Relaxed surfaces of Dy2Pd2Ge3 (Cmcm)

Miller indices refer to the conventional cell with roughly a = 4.2 Å, b = 18.3 Å, c = 7.0 Å. A slab's termination, or an adsorbate's site, needn't be the most stable one. Unless it was free, the lattice is the bulk crystal's, which may come from another functional.

A (112) slab with O added as an adsorbate (12 Dy, 18 Ge, 1 O and 12 Pd atoms), relaxed in RPBE with the first 21 atoms held:
43
Lattice="9.4643 0 0 -1.9117 10.9217 0 0 0 22.3142" pbc="T T F"
Ge 7.935 4.401 6.56
Ge 5.495 0.537 6.707
Pd 4.625 9.229 6.701
Dy 5.637 6.055 6.962
Ge 7.049 8.749 6.999
Ge -0.442 10.209 6.963
Dy 8.46 1.09 7.224
Pd 5.946 3.004 7.167
Ge 0.649 3.75 7.444
Dy 0.039 6.89 7.531
Dy 2.858 1.747 7.585
Pd 2.881 4.955 7.592
Ge 3.064 7.441 7.66
Pd 1.942 9.799 7.878
Pd 5.433 1.119 9.239
Ge 4.571 3.686 9.238
Ge 6.944 7.268 9.323
Dy 4.72 9.291 9.51
Ge 0.625 2.14 9.657
Dy 7.549 4.141 9.784
Pd 4.58 6.242 9.757
Dy -0.913 9.931 10.033
Pd 2.029 7.838 10.055
Ge 7.867 1.053 10.177
Dy 1.882 4.771 10.294
Ge -0.329 6.833 10.461
Pd 3.071 1.993 10.561
Ge 2.048 10.395 10.634
Pd 4.61 4.225 11.912
Ge 3.538 6.625 12.151
Pd 3.715 9.117 12.234
Ge 6.019 10.194 12.192
Dy 6.575 7.244 12.273
Dy 5.753 1.406 12.376
Ge -0.446 5.282 12.595
Pd 2.516 0.159 12.664
Dy -0.147 2.082 12.696
Dy 0.981 8.018 12.845
Ge 2.966 2.59 13.092
Pd 1.956 4.836 13.095
Ge 6.757 4.249 13.188
Ge -1.335 9.674 13.304
O 7.333 2.427 13.583

A (112) slab with O added as an adsorbate (12 Dy, 18 Ge, 1 O and 12 Pd atoms), relaxed in RPBE with the first 21 atoms held:
43
Lattice="9.4643 0 0 -1.9117 10.9217 0 0 0 22.3142" pbc="T T F"
Ge 7.935 4.401 6.56
Ge 5.495 0.537 6.707
Pd 4.625 9.229 6.701
Dy 5.637 6.055 6.962
Ge 7.049 8.749 6.999
Ge -0.442 10.209 6.963
Dy 8.46 1.09 7.224
Pd 5.946 3.004 7.167
Ge 0.649 3.75 7.444
Dy 0.039 6.89 7.531
Dy 2.858 1.747 7.585
Pd 2.881 4.955 7.592
Ge 3.064 7.441 7.66
Pd 1.942 9.799 7.878
Pd 5.433 1.119 9.239
Ge 4.571 3.686 9.238
Ge 6.944 7.268 9.323
Dy 4.72 9.291 9.51
Ge 0.625 2.14 9.657
Dy 7.549 4.141 9.784
Pd 4.58 6.242 9.757
Ge 7.901 0.988 10.147
Pd 2.004 7.828 10.057
Dy -0.937 9.921 10.063
Dy 1.866 4.756 10.286
Ge -0.336 6.765 10.456
Pd 3.057 1.982 10.566
Ge 2.042 10.387 10.623
Pd 4.595 4.195 11.881
Ge 3.535 6.541 12.151
Pd 3.727 9.024 12.163
Dy 6.585 7.052 12.293
Dy 5.766 1.36 12.379
Ge 5.958 10.055 12.46
Pd 2.434 0.115 12.638
Dy -0.174 1.997 12.7
Ge 6.96 4.023 12.82
Ge -0.424 5.277 12.76
Dy 1.002 7.934 12.833
Ge 2.986 2.526 13.11
Pd 1.971 4.762 13.104
Ge -1.296 9.453 13.287
O 7.614 0.791 13.445

A (112) slab with CO added as an adsorbate (1 C, 12 Dy, 18 Ge, 1 O and 12 Pd atoms), relaxed in RPBE with the first 21 atoms held:
44
Lattice="9.4643 0 0 -1.9117 10.9217 0 0 0 22.3142" pbc="T T F"
Ge 7.935 4.401 6.56
Ge 5.495 0.537 6.707
Pd 4.625 9.229 6.701
Dy 5.637 6.055 6.962
Ge 7.049 8.749 6.999
Ge -0.442 10.209 6.963
Dy 8.46 1.09 7.224
Pd 5.946 3.004 7.167
Ge 0.649 3.75 7.444
Dy 0.039 6.89 7.531
Dy 2.858 1.747 7.585
Pd 2.881 4.955 7.592
Ge 3.064 7.441 7.66
Pd 1.942 9.799 7.878
Pd 5.433 1.119 9.239
Ge 4.571 3.686 9.238
Ge 6.944 7.268 9.323
Dy 4.72 9.291 9.51
Ge 0.625 2.14 9.657
Dy 7.549 4.141 9.784
Pd 4.58 6.242 9.757
Dy -0.953 9.934 10.021
Pd 2.053 7.864 10.091
Ge 7.866 1.024 10.157
Dy 1.885 4.795 10.313
Ge -0.332 6.829 10.474
Ge 1.997 10.415 10.456
Pd 3.032 1.966 10.632
Pd 4.652 4.329 11.946
Ge 3.515 6.75 12.121
Dy 5.654 1.476 12.209
Dy 6.557 7.192 12.269
Ge 5.919 10.315 12.289
Pd 3.496 9.304 12.467
Dy 0.09 2.044 12.587
Ge -0.453 5.295 12.775
Pd 2.897 0.081 12.869
Ge 7.038 3.88 12.864
Dy 0.864 7.954 12.916
Ge 3.016 2.678 13.104
Pd 1.986 4.912 13.112
Ge -1.316 9.779 13.169
C 2.398 10.057 14.114
O 2.642 10.15 15.27

A (112) slab with CO added as an adsorbate (1 C, 12 Dy, 18 Ge, 1 O and 12 Pd atoms), relaxed in RPBE with the first 21 atoms held:
44
Lattice="9.4643 0 0 -1.9117 10.9217 0 0 0 22.3142" pbc="T T F"
Ge 7.935 4.401 6.56
Ge 5.495 0.537 6.707
Pd 4.625 9.229 6.701
Dy 5.637 6.055 6.962
Ge 7.049 8.749 6.999
Ge -0.442 10.209 6.963
Dy 8.46 1.09 7.224
Pd 5.946 3.004 7.167
Ge 0.649 3.75 7.444
Dy 0.039 6.89 7.531
Dy 2.858 1.747 7.585
Pd 2.881 4.955 7.592
Ge 3.064 7.441 7.66
Pd 1.942 9.799 7.878
Pd 5.433 1.119 9.239
Ge 4.571 3.686 9.238
Ge 6.944 7.268 9.323
Dy 4.72 9.291 9.51
Ge 0.625 2.14 9.657
Dy 7.549 4.141 9.784
Pd 4.58 6.242 9.757
Dy -0.95 9.931 10.022
Pd 2.089 7.877 10.125
Ge 7.855 1.042 10.157
Dy 1.874 4.797 10.296
Ge -0.328 6.839 10.481
Pd 3.073 2.045 10.582
Ge 2.021 10.415 10.554
Pd 4.658 4.321 11.954
Ge 3.531 6.712 12.077
Dy 5.632 1.448 12.228
Ge 5.954 10.293 12.219
Dy 6.575 7.174 12.266
Pd 2.525 0.175 12.641
Dy 0.064 2.074 12.579
Pd 3.579 9.261 12.589
Ge -0.445 5.329 12.821
Ge 7.041 3.882 12.855
Dy 0.892 8.022 12.893
Ge 3.004 2.671 13.096
Pd 1.992 4.916 13.094
Ge -1.385 9.715 13.26
C 3.143 9.536 14.453
O 3.153 9.676 15.61

A (112) slab with CO added as an adsorbate (1 C, 12 Dy, 18 Ge, 1 O and 12 Pd atoms), relaxed in RPBE with the first 21 atoms held:
44
Lattice="9.4643 0 0 -1.9117 10.9217 0 0 0 22.3142" pbc="T T F"
Ge 7.935 4.401 6.56
Ge 5.495 0.537 6.707
Pd 4.625 9.229 6.701
Dy 5.637 6.055 6.962
Ge 7.049 8.749 6.999
Ge -0.442 10.209 6.963
Dy 8.46 1.09 7.224
Pd 5.946 3.004 7.167
Ge 0.649 3.75 7.444
Dy 0.039 6.89 7.531
Dy 2.858 1.747 7.585
Pd 2.881 4.955 7.592
Ge 3.064 7.441 7.66
Pd 1.942 9.799 7.878
Pd 5.433 1.119 9.239
Ge 4.571 3.686 9.238
Ge 6.944 7.268 9.323
Dy 4.72 9.291 9.51
Ge 0.625 2.14 9.657
Dy 7.549 4.141 9.784
Pd 4.58 6.242 9.757
Pd 2.008 7.846 10.064
Dy -0.926 9.933 10.051
Ge 7.846 1.052 10.157
Dy 1.869 4.78 10.298
Ge -0.342 6.817 10.501
Ge 2.032 10.391 10.53
Pd 3.059 1.993 10.6
Pd 4.634 4.273 11.926
Ge 3.509 6.644 12.107
Ge 5.987 10.323 12.227
Dy 6.547 7.188 12.271
Pd 3.767 9.093 12.295
Dy 5.61 1.368 12.361
Dy -0.029 2.104 12.6
Pd 2.504 0.19 12.719
Ge -0.493 5.347 12.794
Ge 6.997 3.879 12.858
Dy 0.972 8.1 12.893
Ge 2.902 2.729 13.038
Pd 1.922 4.954 13.123
Ge -1.39 9.688 13.263
C 2.401 10.11 13.616
O 4.858 0.027 14.334

A (112) slab (12 Dy, 18 Ge and 12 Pd atoms), relaxed in RPBE with the first 21 atoms held:
42
Lattice="9.4643 0 0 -1.9117 10.9217 0 0 0 22.3142" pbc="T T F"
Ge 7.935 4.401 6.56
Ge 5.495 0.537 6.707
Pd 4.625 9.229 6.701
Dy 5.637 6.055 6.962
Ge 7.049 8.749 6.999
Ge -0.442 10.209 6.963
Dy 8.46 1.09 7.224
Pd 5.946 3.004 7.167
Ge 0.649 3.75 7.444
Dy 0.039 6.89 7.531
Dy 2.858 1.747 7.585
Pd 2.881 4.955 7.592
Ge 3.064 7.441 7.66
Pd 1.942 9.799 7.878
Pd 5.433 1.119 9.239
Ge 4.571 3.686 9.238
Ge 6.944 7.268 9.323
Dy 4.72 9.291 9.51
Ge 0.625 2.14 9.657
Dy 7.549 4.141 9.784
Pd 4.58 6.242 9.757
Dy -0.954 9.924 10.031
Pd 2.012 7.827 10.054
Ge 7.884 1.01 10.158
Dy 1.879 4.778 10.303
Ge -0.347 6.794 10.49
Pd 3.081 2.027 10.577
Ge 2.019 10.38 10.574
Pd 4.66 4.274 11.94
Dy 5.646 1.398 12.231
Ge 3.534 6.631 12.154
Pd 3.715 9.117 12.222
Dy 6.56 7.181 12.283
Ge 5.954 10.317 12.354
Dy 0.056 2.059 12.588
Pd 2.566 0.145 12.651
Ge 7.039 3.856 12.847
Ge -0.454 5.324 12.821
Dy 0.96 8.017 12.852
Ge 3.016 2.615 13.107
Pd 1.97 4.845 13.114
Ge -1.337 9.672 13.259
